KAuCl2 (P-3m1)

This crystal was derived from KAgCl2 (P-3m1; itself a randomly generated crystal) by replacing Ag by Au.

PBE: plane-wave DFT (VASP), gave the structure
HSEsol: hybrid DFT (VASP), at the PBE geometry
PET-OMAD-S: machine-learned potential, relaxed for itself
r2SCAN: meta-GGA DFT (VASP), at the PBE geometry

Computing times, on virtual CPUs of a shared server
Method | k-points | One run
PBE (VASP) | 8×8×4 | 51 s on 1 CPU
r2SCAN (VASP) | 8×8×4 | 7.1 min on 1 CPU
HSEsol (VASP) | 4×4×2 | 5.1 min on 1 CPU
PET-OMAD-S | n/a | under 1 s on 1 CPU
One run is the wall time to compute the 4-atom cell from scratch, at fixed geometry with those k-points, plus any analysis of its bands, orbitals and charges, which differs between methods.

A machine-learned potential finds that this structure, once disturbed, distorts and gains at least 278 meV per atom.

The crystal is trigonal (P-3m1). Its primitive cell in extended XYZ format, in Å:
4
Lattice="4.2319 0 0 -2.116 3.6649 0 0 0 6.9052" pbc="T T T"
Cl 0 2.443 4.897
Cl 2.116 1.222 2.009
K 0 0 0
Au 0 0 3.453

At 0 K, PBE finds it unstable, with imaginary vibration at the zone centre (down to 63i cm⁻¹).

Property | Method and value
Band gap (eV) | PBE gives 1.14, HSEsol gives 2.42, r2SCAN gives 1.53
Formation energy (eV/atom) | PBE gives −0.837, PET-OMAD-S gives −0.805
Volume per atom (Å³) | PBE gives 26.77, PET-OMAD-S gives 24.85
Harmonic-mean electron mass (m_e) | PBE gives 0.422
Harmonic-mean hole mass (m_e) | PBE gives 1.43
Highest TO phonon at Γ (cm⁻¹) | PBE gives 167, PET-OMAD-S gives 196

In PBE the gap is indirect; the valence edge is mainly Au d and Cl p; the conduction edge is mainly Au s and Cl s.